Relaxed structures from a DFT study of an adatom of Bi on free-standing monolayer 1T-ZrSe2

They can include metastable forms and reference structures, such as a clean host or a free molecule. Learned potentials proposed many of the starting structures, and made any amorphous part.

A slab (BiSe72Zr36, net moment 1 μB), relaxed in rev-vdW-DF2:
109
Lattice="22.6628 0 0 -11.3314 19.6266 0 0 0 19" pbc="T T F"
Se -0.006 10.898 7.135
Se -1.902 14.182 7.135
Se 1.89 14.183 7.135
Se 5.675 1.13 7.206
Se 9.438 1.115 7.197
Se 13.214 1.115 7.198
Se 16.977 1.131 7.21
Se -0.007 4.32 7.231
Se 3.81 4.358 7.207
Se 7.554 4.367 7.23
Se 11.326 4.375 7.226
Se 15.098 4.367 7.233
Se 18.841 4.358 7.21
Se -1.9 7.614 7.171
Se 1.887 7.614 7.17
Se 5.678 7.626 7.195
Se 9.447 7.63 7.224
Se 13.206 7.631 7.226
Se 16.973 7.625 7.198
Se -3.797 10.899 7.156
Se 3.785 10.899 7.155
Se 7.566 10.896 7.195
Se 11.326 10.902 7.23
Se 15.085 10.896 7.197
Se 9.462 14.148 7.207
Se 13.19 14.147 7.207
Se -5.692 14.184 7.17
Se 5.68 14.185 7.17
Se -7.598 17.471 7.227
Se -3.798 17.464 7.169
Se -0.006 17.466 7.156
Se 3.787 17.465 7.171
Se 7.587 17.472 7.231
Se 1.829 1.063 7.272
Se 20.82 1.064 7.275
Se 11.325 17.511 7.272
Zr -1.892 9.821 8.726
Zr 1.88 9.821 8.725
Zr -3.778 13.088 8.725
Zr -0.006 13.088 8.712
Zr 3.766 13.087 8.725
Zr -1.892 16.355 8.725
Zr 1.88 16.354 8.726
Zr 11.326 0.002 8.761
Zr 3.84 0.059 8.751
Zr 18.811 0.059 8.757
Zr 1.966 3.305 8.754
Zr 5.709 3.303 8.847
Zr 9.452 3.278 8.812
Zr 13.199 3.278 8.813
Zr 20.686 3.306 8.757
Zr -0.006 6.548 8.77
Zr 11.326 6.546 8.83
Zr -3.788 6.574 8.784
Zr 3.776 6.574 8.78
Zr 7.559 6.557 8.81
Zr 15.092 6.557 8.813
Zr -5.67 9.817 8.761
Zr 5.659 9.817 8.759
Zr 9.432 9.802 8.81
Zr 13.219 9.802 8.812
Zr 11.325 13.031 8.847
Zr -7.538 13.07 8.781
Zr 7.526 13.07 8.78
Zr 9.452 16.271 8.754
Zr 13.201 16.271 8.751
Zr -5.669 16.357 8.768
Zr 5.657 16.357 8.77
Zr -3.756 19.62 8.781
Zr 3.745 19.62 8.784
Zr 22.657 0.003 8.919
Zr 16.942 3.303 8.851
Se -3.766 8.749 10.349
Se -0.005 8.741 10.322
Se 3.755 8.749 10.347
Se -5.643 12.001 10.348
Se -1.887 12.002 10.307
Se 1.876 12.001 10.307
Se 5.632 12 10.347
Se -3.771 15.262 10.321
Se -0.006 15.26 10.307
Se 3.759 15.261 10.322
Se -1.884 18.513 10.348
Se 1.871 18.513 10.349
Se 3.776 2.185 10.397
Se 7.563 2.168 10.396
Se 11.325 2.161 10.384
Se 15.087 2.168 10.399
Se 18.876 2.186 10.401
Se -1.904 5.481 10.362
Se 1.894 5.48 10.36
Se 5.654 5.476 10.395
Se 9.433 5.454 10.403
Se 13.217 5.454 10.405
Se 16.997 5.477 10.399
Se 7.529 8.738 10.381
Se 11.325 8.73 10.403
Se 15.122 8.738 10.384
Se 9.416 11.992 10.395
Se 13.235 11.992 10.396
Se -7.543 15.247 10.359
Se 7.532 15.246 10.36
Se 11.327 15.264 10.397
Se -5.645 18.536 10.359
Se 5.632 18.535 10.362
Se -0.004 2.433 10.493
Se -9.231 18.414 10.493
Se 9.222 18.414 10.493
Bi 22.658 0.003 11.865
